Relaxed surfaces of HfTi3Mg4N8 (R-3m)

Miller indices refer to the conventional cell with roughly a = 6.1 Å, c = 15.0 Å. A slab's termination, or an adsorbate's site, needn't be the most stable one. Unless it was free, the lattice is the bulk crystal's, which may come from another functional.

A (01-12) slab (2 Hf, 8 Mg, 16 N and 6 Ti atoms), relaxed in r2SCAN+rVV10 with the first 16 atoms held:
32
Lattice="6.1011 0 0 0 6.1223 0 0 0 21.6103" pbc="T T F"
N 0 0.126 9.741
Ti 1.525 1.562 9.727
Ti 4.576 1.562 9.727
N 0 3.006 9.666
N 3.051 2.998 9.714
Mg 1.525 4.623 9.727
Mg 4.576 4.623 9.727
N 3.051 0.119 9.789
N 1.563 1.516 11.822
N 4.538 1.516 11.822
Hf 0 0.042 11.888
Ti 3.051 0.042 11.888
Mg 0 3.103 11.888
Mg 3.051 3.103 11.888
N 1.563 4.691 11.955
N 4.538 4.691 11.955
N 1.475 4.53 7.535
N 4.626 4.53 7.535
Mg 0 0.018 7.586
Mg 3.051 0.001 7.614
Hf 3.051 3.104 7.603
N 1.492 1.622 7.668
N 4.609 1.622 7.668
Ti 0 3.168 7.723
Ti 1.531 4.574 13.93
Ti 4.57 4.574 13.93
N 3.051 6.074 13.926
N 0 6.055 14.049
Mg 1.534 1.597 14.055
Mg 4.567 1.597 14.055
N 0 3.236 14.057
N 3.051 3.243 14.114

A (01-12) slab (2 Hf, 8 Mg, 16 N and 6 Ti atoms), relaxed in r2SCAN+rVV10 with the first 16 atoms held:
32
Lattice="6.1011 0 0 0 6.1223 0 0 0 21.6103" pbc="T T F"
Mg 0 0.018 6.336
N 1.475 4.53 6.285
N 4.626 4.53 6.285
Mg 3.051 0.001 6.364
N 1.492 1.622 6.418
N 4.609 1.622 6.418
Hf 3.051 3.104 6.353
Ti 0 3.168 6.473
N 0 3.006 8.416
N 0 0.126 8.491
N 3.051 0.119 8.539
Ti 1.525 1.562 8.477
Ti 4.576 1.562 8.477
N 3.051 2.998 8.464
Mg 1.525 4.623 8.477
Mg 4.576 4.623 8.477
N 1.562 1.543 10.579
N 4.539 1.543 10.579
Mg 0 3.111 10.639
Mg 3.051 3.12 10.638
Hf 0 0.094 10.666
Ti 3.051 0.141 10.711
N 1.553 4.685 10.722
N 4.548 4.685 10.722
Ti 1.525 4.584 12.676
Ti 4.576 4.584 12.676
N 3.051 6.117 12.686
Mg 1.529 1.628 12.845
Mg 4.572 1.628 12.845
N 0 3.252 12.824
N 0 6.083 12.811
N 3.051 3.266 12.882

A (01-12) slab with CO added as an adsorbate (1 C, 2 Hf, 8 Mg, 16 N, 1 O and 6 Ti atoms), relaxed in r2SCAN+rVV10 with the first 16 atoms held:
34
Lattice="6.1011 0 0 0 6.1223 0 0 0 21.6103" pbc="T T F"
Mg 0 0.018 6.336
N 1.475 4.53 6.285
N 4.626 4.53 6.285
Mg 3.051 0.001 6.364
N 1.492 1.622 6.418
N 4.609 1.622 6.418
Hf 3.051 3.104 6.353
Ti 0 3.168 6.473
N 0 3.006 8.416
N 0 0.126 8.491
N 3.051 0.119 8.539
Ti 1.525 1.562 8.477
Ti 4.576 1.562 8.477
N 3.051 2.998 8.464
Mg 1.525 4.623 8.477
Mg 4.576 4.623 8.477
Hf 6.079 0.079 10.636
N 1.552 1.546 10.563
N 4.543 1.531 10.6
Mg 3.065 3.11 10.61
Mg 6.092 3.108 10.64
Ti 3.069 0.123 10.713
N 1.557 4.674 10.721
N 4.553 4.705 10.694
Ti 1.64 4.579 12.646
N 2.942 6.098 12.668
Mg 1.518 1.678 12.831
N 6.084 3.263 12.813
Ti 4.598 4.473 12.753
N 0.057 0.061 12.852
N 3.027 3.241 12.865
Mg 4.492 1.714 13.007
C 5.397 5.973 13.98
O 5.139 0.776 14.781

A (01-12) slab with CO added as an adsorbate (1 C, 2 Hf, 8 Mg, 16 N, 1 O and 6 Ti atoms), relaxed in r2SCAN+rVV10 with the first 16 atoms held:
34
Lattice="6.1011 0 0 0 6.1223 0 0 0 21.6103" pbc="T T F"
N 3.051 3.243 6.246
Mg 1.534 1.597 6.305
Mg 4.567 1.597 6.305
N 0 3.236 6.303
N 0 6.055 6.312
Ti 1.531 4.574 6.43
Ti 4.57 4.574 6.43
N 3.051 6.074 6.434
N 1.563 4.691 8.405
N 4.538 4.691 8.405
Hf 0 0.042 8.472
Ti 3.051 0.042 8.472
N 1.563 1.516 8.539
N 4.538 1.516 8.539
Mg 0 3.103 8.472
Mg 3.051 3.103 8.472
N 0.049 0.106 10.606
N 3.091 0.083 10.57
Ti 1.456 1.574 10.593
Mg 1.574 4.614 10.644
Mg 4.589 4.595 10.616
Ti 4.494 1.514 10.688
N 0.058 3.005 10.672
N 3.061 2.97 10.742
N 4.606 1.591 12.674
Ti 0.018 3.239 12.708
N 1.5 1.445 12.78
N 1.496 4.512 12.792
Mg 3.089 6.086 12.773
Mg 6.06 6.1 12.758
Hf 3.172 3.113 12.915
N 4.636 4.537 12.861
C 1.27 2.081 13.966
O 2.257 2.239 14.762

A (01-12) slab with CO added as an adsorbate (1 C, 2 Hf, 8 Mg, 16 N, 1 O and 6 Ti atoms), relaxed in r2SCAN+rVV10 with the first 16 atoms held:
34
Lattice="6.1011 0 0 0 6.1223 0 0 0 21.6103" pbc="T T F"
N 3.051 3.243 6.246
Mg 1.534 1.597 6.305
Mg 4.567 1.597 6.305
N 0 3.236 6.303
N 0 6.055 6.312
Ti 1.531 4.574 6.43
Ti 4.57 4.574 6.43
N 3.051 6.074 6.434
N 1.563 4.691 8.405
N 4.538 4.691 8.405
Hf 0 0.042 8.472
Ti 3.051 0.042 8.472
N 1.563 1.516 8.539
N 4.538 1.516 8.539
Mg 0 3.103 8.472
Mg 3.051 3.103 8.472
N 3.021 0.096 10.597
N 6.034 0.084 10.6
Ti 1.658 1.564 10.606
Mg 4.518 4.595 10.619
Ti 4.658 1.459 10.708
N 2.987 2.992 10.706
N 6.058 3.026 10.713
Mg 1.492 4.629 10.669
N 1.504 1.452 12.648
Ti 5.992 3.22 12.631
N 4.648 1.622 12.715
N 1.46 4.477 12.834
Mg 3.104 6.035 12.777
Hf 3.012 3.077 12.908
N 4.593 4.509 12.861
Mg 6.084 6.09 13.027
C 1.642 1.603 14.021
O 0.929 0.896 14.774

A (01-12) slab with CO added as an adsorbate (1 C, 2 Hf, 8 Mg, 16 N, 1 O and 6 Ti atoms), relaxed in r2SCAN+rVV10 with the first 16 atoms held:
34
Lattice="6.1011 0 0 0 6.1223 0 0 0 21.6103" pbc="T T F"
N 3.051 3.243 6.246
Mg 1.534 1.597 6.305
Mg 4.567 1.597 6.305
N 0 3.236 6.303
N 0 6.055 6.312
Ti 1.531 4.574 6.43
Ti 4.57 4.574 6.43
N 3.051 6.074 6.434
N 1.563 4.691 8.405
N 4.538 4.691 8.405
Hf 0 0.042 8.472
Ti 3.051 0.042 8.472
N 1.563 1.516 8.539
N 4.538 1.516 8.539
Mg 0 3.103 8.472
Mg 3.051 3.103 8.472
N 0.026 0.097 10.607
N 3.061 0.097 10.592
Mg 1.557 4.601 10.636
Mg 4.574 4.61 10.641
Ti 1.512 1.49 10.671
Ti 4.504 1.525 10.671
N 0.022 3.023 10.704
N 3.077 2.984 10.686
Ti 0.024 3.139 12.617
N 1.475 1.595 12.712
N 4.61 1.579 12.704
Hf 3.057 3.087 12.836
N 1.481 4.509 12.848
Mg 3.048 6.094 12.782
Mg 6.099 6.11 12.785
N 4.626 4.515 12.86
C 3.614 3.077 15.229
O 4.1 3.149 16.247

A (01-12) slab with CO added as an adsorbate (1 C, 2 Hf, 8 Mg, 16 N, 1 O and 6 Ti atoms), relaxed in r2SCAN+rVV10 with the first 16 atoms held:
34
Lattice="6.1011 0 0 0 6.1223 0 0 0 21.6103" pbc="T T F"
Mg 0 0.018 6.336
N 1.475 4.53 6.285
N 4.626 4.53 6.285
Mg 3.051 0.001 6.364
N 1.492 1.622 6.418
N 4.609 1.622 6.418
Hf 3.051 3.104 6.353
Ti 0 3.168 6.473
N 0 3.006 8.416
N 0 0.126 8.491
N 3.051 0.119 8.539
Ti 1.525 1.562 8.477
Ti 4.576 1.562 8.477
N 3.051 2.998 8.464
Mg 1.525 4.623 8.477
Mg 4.576 4.623 8.477
N 1.555 1.545 10.567
N 4.534 1.534 10.585
Mg 0 3.11 10.636
Mg 3.067 3.118 10.641
Ti 3.056 0.112 10.683
Hf 6.085 0.079 10.659
N 1.582 4.687 10.723
N 4.565 4.693 10.705
N 2.955 0.009 12.696
Ti 1.653 4.627 12.668
Mg 1.485 1.637 12.831
Mg 4.511 1.611 12.826
N 6.056 3.215 12.838
Ti 4.718 4.559 12.755
N 6.05 6.079 12.816
N 3.001 3.238 12.885
C 4.312 4.779 14.986
O 4.01 4.886 16.07

A (01-12) slab (2 Hf, 8 Mg, 16 N and 6 Ti atoms), relaxed in r2SCAN+rVV10 with the first 16 atoms held:
32
Lattice="6.1011 0 0 0 6.1223 0 0 0 21.6103" pbc="T T F"
Mg 0 0.018 6.336
N 1.475 4.53 6.285
N 4.626 4.53 6.285
Mg 3.051 0.001 6.364
N 1.492 1.622 6.418
N 4.609 1.622 6.418
Hf 3.051 3.104 6.353
Ti 0 3.168 6.473
N 0 3.006 8.416
N 0 0.126 8.491
N 3.051 0.119 8.539
Ti 1.525 1.562 8.477
Ti 4.576 1.562 8.477
N 3.051 2.998 8.464
Mg 1.525 4.623 8.477
Mg 4.576 4.623 8.477
N 1.558 1.542 10.576
N 4.533 1.537 10.578
Mg 0.007 3.109 10.641
Mg 3.062 3.119 10.639
Ti 3.031 0.137 10.7
Hf 6.088 0.089 10.664
N 1.58 4.691 10.719
N 4.574 4.676 10.723
Ti 1.632 4.603 12.677
Ti 4.677 4.571 12.69
N 2.972 6.119 12.689
Mg 1.482 1.639 12.844
Mg 4.524 1.619 12.84
N 6.063 3.231 12.826
N 6.023 6.081 12.813
N 3.012 3.252 12.882

A (01-12) slab (2 Hf, 8 Mg, 16 N and 6 Ti atoms), relaxed in HSE06+D4 with the first 16 atoms held:
32
Lattice="6.1011 0 0 0 6.1223 0 0 0 21.6103" pbc="T T F"
Mg 0 0.018 6.336
N 1.475 4.53 6.285
N 4.626 4.53 6.285
Mg 3.051 0.001 6.364
N 1.492 1.622 6.418
N 4.609 1.622 6.418
Hf 3.051 3.104 6.353
Ti 0 3.168 6.473
N 0 3.006 8.416
N 0 0.126 8.491
N 3.051 0.119 8.539
Ti 1.525 1.562 8.477
Ti 4.576 1.562 8.477
N 3.051 2.998 8.464
Mg 1.525 4.623 8.477
Mg 4.576 4.623 8.477
N 1.567 1.536 10.548
N 4.535 1.536 10.548
Hf 0 0.094 10.643
Mg 0 3.112 10.611
Mg 3.051 3.119 10.611
Ti 3.051 0.135 10.681
N 1.557 4.692 10.701
N 4.544 4.692 10.701
Ti 1.525 4.582 12.631
Ti 4.576 4.582 12.631
N 3.051 6.11 12.638
Mg 1.53 1.631 12.793
Mg 4.571 1.631 12.793
N 0 3.261 12.777
N 3.051 3.279 12.839
N 0 6.068 12.778

A (01-12) slab with CO added as an adsorbate (1 C, 2 Hf, 8 Mg, 16 N, 1 O and 6 Ti atoms), relaxed in HSE06+D4 with the first 16 atoms held:
34
Lattice="6.1011 0 0 0 6.1223 0 0 0 21.6103" pbc="T T F"
Mg 0 0.018 6.336
N 1.475 4.53 6.285
N 4.626 4.53 6.285
Mg 3.051 0.001 6.364
N 1.492 1.622 6.418
N 4.609 1.622 6.418
Hf 3.051 3.104 6.353
Ti 0 3.168 6.473
N 0 3.006 8.416
N 0 0.126 8.491
N 3.051 0.119 8.539
Ti 1.525 1.562 8.477
Ti 4.576 1.562 8.477
N 3.051 2.998 8.464
Mg 1.525 4.623 8.477
Mg 4.576 4.623 8.477
N 1.554 1.541 10.531
Hf 6.079 0.078 10.616
N 4.538 1.522 10.569
Mg 3.068 3.106 10.584
Mg 6.093 3.109 10.61
Ti 3.071 0.109 10.678
N 1.566 4.681 10.696
N 4.552 4.713 10.671
Ti 1.662 4.584 12.6
N 2.929 6.088 12.618
Ti 4.614 4.463 12.711
N 0.052 0.044 12.819
Mg 1.513 1.684 12.776
N 3.026 3.246 12.816
N 6.078 3.264 12.765
Mg 4.484 1.716 12.954
C 5.381 5.963 13.93
O 5.111 0.763 14.721
